Relaxed structures: Fr2AlSb2

In Fr2AlSb2, one Al atom in 6 was replaced by Cd, Hg or Pb. All runs used one cell of 30 atoms, in which the atoms and the lattice relaxed.

Fr2AlSb2 (C2/c), relaxed in PBEsol:
{"group": "C2/c", "cell": {"a": 10.666, "b": 15.54, "c": 7.04, "beta": 131.29}, "sites": [["Al", "4e", 0, 0, 0.75], ["Fr", "8f", 0.1715, 0.3528, 0.6716], ["Sb", "8f", 0.1753, 0.0957, 0.6752]]}

Fr2AlSb2 (C2/c), relaxed in HISS:
{"group": "C2/c", "cell": {"a": 10.832, "b": 15.795, "c": 7.098, "beta": 130.91}, "sites": [["Al", "4e", 0, 0.0001, 0.25], ["Fr", "8f", 0.1692, 0.3519, 0.6692], ["Sb", "8f", 0.1704, 0.0927, 0.6706]]}

Fr2AlSb2 (C2/c), relaxed in HSE06:
{"group": "C2/c", "cell": {"a": 10.871, "b": 15.839, "c": 7.124, "beta": 130.91}, "sites": [["Al", "4e", 0, 0.0001, 0.25], ["Fr", "8f", 0.1702, 0.3523, 0.6703], ["Sb", "8f", 0.1702, 0.0929, 0.6704]]}

Cd substituting for Al in Fr2AlSb2 (C2/c), 1 in 6, relaxed in r2SCAN:
{"group": "C2", "cell": {"a": 10.942, "b": 15.789, "c": 16.709, "beta": 102.37}, "sites": [["Al", "2b", 0, 0.4168, 0.5], ["Al", "4c", 0.1615, 0.4155, 0.335], ["Al", "4c", 0.1799, 0.9167, 0.8257], ["Cd", "2a", 0, 0.9186, 0], ["Fr", "4c", 0.0211, 0.5644, 0.1426], ["Fr", "4c", 0.0351, 0.7676, 0.6364], ["Fr", "4c", 0.1312, 0.0643, 0.1935], ["Fr", "4c", 0.1451, 0.2684, 0.6935], ["Fr", "4c", 0.1955, 0.0646, 0.471], ["Fr", "4c", 0.1983, 0.2708, 0.9746], ["Sb", "4c", 0.0156, 0.8246, 0.1468], ["Sb", "4c", 0.0339, 0.5092, 0.6397], ["Sb", "4c", 0.1248, 0.322, 0.1958], ["Sb", "4c", 0.1424, 0.0104, 0.6878], ["Sb", "4c", 0.1954, 0.323, 0.4745], ["Sb", "4c", 0.2044, 0.0107, 0.9635]]}

Cd substituting for Al in Fr2AlSb2 (C2/c), 1 in 6, relaxed in PBEsol:
{"group": "C2", "cell": {"a": 10.694, "b": 15.532, "c": 16.323, "beta": 102.16}, "sites": [["Al", "2b", 0, 0.4161, 0.5], ["Al", "4c", 0.1648, 0.4157, 0.3343], ["Al", "4c", 0.1736, 0.9175, 0.8295], ["Cd", "2a", 0, 0.9174, 0], ["Fr", "4c", 0.0259, 0.5637, 0.1433], ["Fr", "4c", 0.0348, 0.7686, 0.6375], ["Fr", "4c", 0.1329, 0.0635, 0.1927], ["Fr", "4c", 0.1393, 0.269, 0.6923], ["Fr", "4c", 0.1982, 0.0633, 0.4729], ["Fr", "4c", 0.199, 0.2718, 0.9747], ["Sb", "4c", 0.0249, 0.82, 0.1483], ["Sb", "4c", 0.0351, 0.5112, 0.6414], ["Sb", "4c", 0.1276, 0.3202, 0.1931], ["Sb", "4c", 0.136, 0.0128, 0.6884], ["Sb", "4c", 0.1994, 0.3205, 0.4755], ["Sb", "4c", 0.2071, 0.0153, 0.9685]]}

Cd substituting for Al in Fr2AlSb2 (C2/c), 1 in 6, relaxed in HISS (doubtful: this method may have relaxed the cell to another structure than the given one):
{"group": "C2", "cell": {"a": 11.093, "b": 15.432, "c": 17.377, "beta": 105.52}, "sites": [["Al", "2b", 0, 0.4239, 0.5], ["Al", "4c", 0.1453, 0.4204, 0.3412], ["Al", "4c", 0.21, 0.9155, 0.8061], ["Cd", "2a", 0, 0.9216, 0], ["Fr", "4c", 0.0074, 0.5573, 0.8519], ["Fr", "4c", 0.0479, 0.7735, 0.6299], ["Fr", "4c", 0.1051, 0.0611, 0.2166], ["Fr", "4c", 0.1626, 0.2779, 0.6917], ["Fr", "4c", 0.1791, 0.2503, 0.9756], ["Fr", "4c", 0.1961, 0.0727, 0.4747], ["Sb", "4c", 0.0352, 0.8357, 0.8634], ["Sb", "4c", 0.0466, 0.5154, 0.637], ["Sb", "4c", 0.1039, 0.3191, 0.2083], ["Sb", "4c", 0.1643, 0.0181, 0.6821], ["Sb", "4c", 0.1937, 0.3305, 0.4789], ["Sb", "4c", 0.2055, 0.9796, 0.9508]]}

Cd substituting for Al in Fr2AlSb2 (C2/c), 1 in 6, relaxed in HSE06 (doubtful: this method may have relaxed the cell to another structure than the given one):
{"group": "C2", "cell": {"a": 11.135, "b": 15.501, "c": 17.476, "beta": 105.46}, "sites": [["Al", "2b", 0, 0.4241, 0.5], ["Al", "4c", 0.1442, 0.4196, 0.3403], ["Al", "4c", 0.2097, 0.9158, 0.8059], ["Cd", "2a", 0, 0.9274, 0], ["Fr", "4c", 0.0067, 0.556, 0.8507], ["Fr", "4c", 0.0485, 0.7742, 0.6315], ["Fr", "4c", 0.1039, 0.0609, 0.2168], ["Fr", "4c", 0.1594, 0.2779, 0.6894], ["Fr", "4c", 0.1799, 0.2502, 0.9737], ["Fr", "4c", 0.1992, 0.0718, 0.4761], ["Sb", "4c", 0.0366, 0.8365, 0.8649], ["Sb", "4c", 0.0474, 0.5151, 0.6373], ["Sb", "4c", 0.1039, 0.3186, 0.2073], ["Sb", "4c", 0.1654, 0.0185, 0.6823], ["Sb", "4c", 0.1927, 0.33, 0.4778], ["Sb", "4c", 0.2087, 0.9791, 0.9515]]}

Pb substituting for Al in Fr2AlSb2 (C2/c), 1 in 6, relaxed in r2SCAN:
{"group": "C2", "cell": {"a": 10.947, "b": 15.881, "c": 16.697, "beta": 102.15}, "sites": [["Al", "2b", 0, 0.4168, 0.5], ["Al", "4c", 0.1635, 0.4156, 0.3355], ["Al", "4c", 0.1731, 0.9168, 0.8281], ["Fr", "4c", 0.0243, 0.5633, 0.1433], ["Fr", "4c", 0.0334, 0.7679, 0.6361], ["Fr", "4c", 0.1333, 0.0644, 0.1942], ["Fr", "4c", 0.138, 0.2665, 0.692], ["Fr", "4c", 0.1959, 0.2732, 0.9737], ["Fr", "4c", 0.1962, 0.0646, 0.4723], ["Pb", "2a", 0, 0.9184, 0], ["Sb", "4c", 0.024, 0.8206, 0.1505], ["Sb", "4c", 0.0326, 0.509, 0.6394], ["Sb", "4c", 0.1322, 0.3223, 0.1966], ["Sb", "4c", 0.1399, 0.0088, 0.6888], ["Sb", "4c", 0.1961, 0.3236, 0.4751], ["Sb", "4c", 0.2081, 0.0159, 0.9649]]}

Pb substituting for Al in Fr2AlSb2 (C2/c), 1 in 6, relaxed in PBEsol:
{"group": "C2", "cell": {"a": 10.747, "b": 15.549, "c": 16.44, "beta": 102.73}, "sites": [["Al", "2b", 0, 0.4168, 0.5], ["Al", "4c", 0.1639, 0.4161, 0.3352], ["Al", "4c", 0.1736, 0.9167, 0.8279], ["Fr", "4c", 0.0268, 0.5626, 0.1441], ["Fr", "4c", 0.0347, 0.7691, 0.6368], ["Fr", "4c", 0.1326, 0.0636, 0.1935], ["Fr", "4c", 0.1364, 0.2681, 0.6909], ["Fr", "4c", 0.1976, 0.2727, 0.9742], ["Fr", "4c", 0.1978, 0.0638, 0.4733], ["Pb", "2a", 0, 0.9176, 0], ["Sb", "4c", 0.0263, 0.8182, 0.152], ["Sb", "4c", 0.0353, 0.5114, 0.6408], ["Sb", "4c", 0.1292, 0.3198, 0.1953], ["Sb", "4c", 0.137, 0.0116, 0.6877], ["Sb", "4c", 0.1989, 0.3217, 0.4762], ["Sb", "4c", 0.2111, 0.0173, 0.9668]]}

Pb substituting for Al in Fr2AlSb2 (C2/c), 1 in 6, relaxed in HISS:
{"group": "C2", "cell": {"a": 10.898, "b": 15.803, "c": 16.594, "beta": 101.78}, "sites": [["Al", "2b", 0, 0.4171, 0.5], ["Al", "4c", 0.1627, 0.4152, 0.3358], ["Al", "4c", 0.1741, 0.9169, 0.8281], ["Fr", "4c", 0.024, 0.5631, 0.1425], ["Fr", "4c", 0.0339, 0.7679, 0.6367], ["Fr", "4c", 0.1319, 0.0644, 0.1939], ["Fr", "4c", 0.1392, 0.2667, 0.6925], ["Fr", "4c", 0.1958, 0.0645, 0.4721], ["Fr", "4c", 0.1963, 0.2733, 0.9741], ["Pb", "2a", 0, 0.9185, 0], ["Sb", "4c", 0.0228, 0.8214, 0.1496], ["Sb", "4c", 0.0323, 0.509, 0.6393], ["Sb", "4c", 0.1315, 0.3226, 0.1971], ["Sb", "4c", 0.1413, 0.0083, 0.6885], ["Sb", "4c", 0.1955, 0.3236, 0.4753], ["Sb", "4c", 0.2068, 0.0153, 0.9648]]}

Pb substituting for Al in Fr2AlSb2 (C2/c), 1 in 6, relaxed in HSE06:
{"group": "C2", "cell": {"a": 10.938, "b": 15.857, "c": 16.663, "beta": 101.87}, "sites": [["Al", "2b", 0, 0.4169, 0.5], ["Al", "4c", 0.1626, 0.4153, 0.3359], ["Al", "4c", 0.174, 0.9169, 0.8281], ["Fr", "4c", 0.0245, 0.5627, 0.1432], ["Fr", "4c", 0.0346, 0.7683, 0.6368], ["Fr", "4c", 0.1316, 0.0641, 0.194], ["Fr", "4c", 0.1383, 0.267, 0.692], ["Fr", "4c", 0.1966, 0.2737, 0.9742], ["Fr", "4c", 0.1966, 0.064, 0.4725], ["Pb", "2a", 0, 0.9185, 0], ["Sb", "4c", 0.0226, 0.8212, 0.15], ["Sb", "4c", 0.0323, 0.5091, 0.6393], ["Sb", "4c", 0.1318, 0.3224, 0.1971], ["Sb", "4c", 0.1413, 0.0086, 0.6886], ["Sb", "4c", 0.1954, 0.3234, 0.4752], ["Sb", "4c", 0.2071, 0.0156, 0.9645]]}
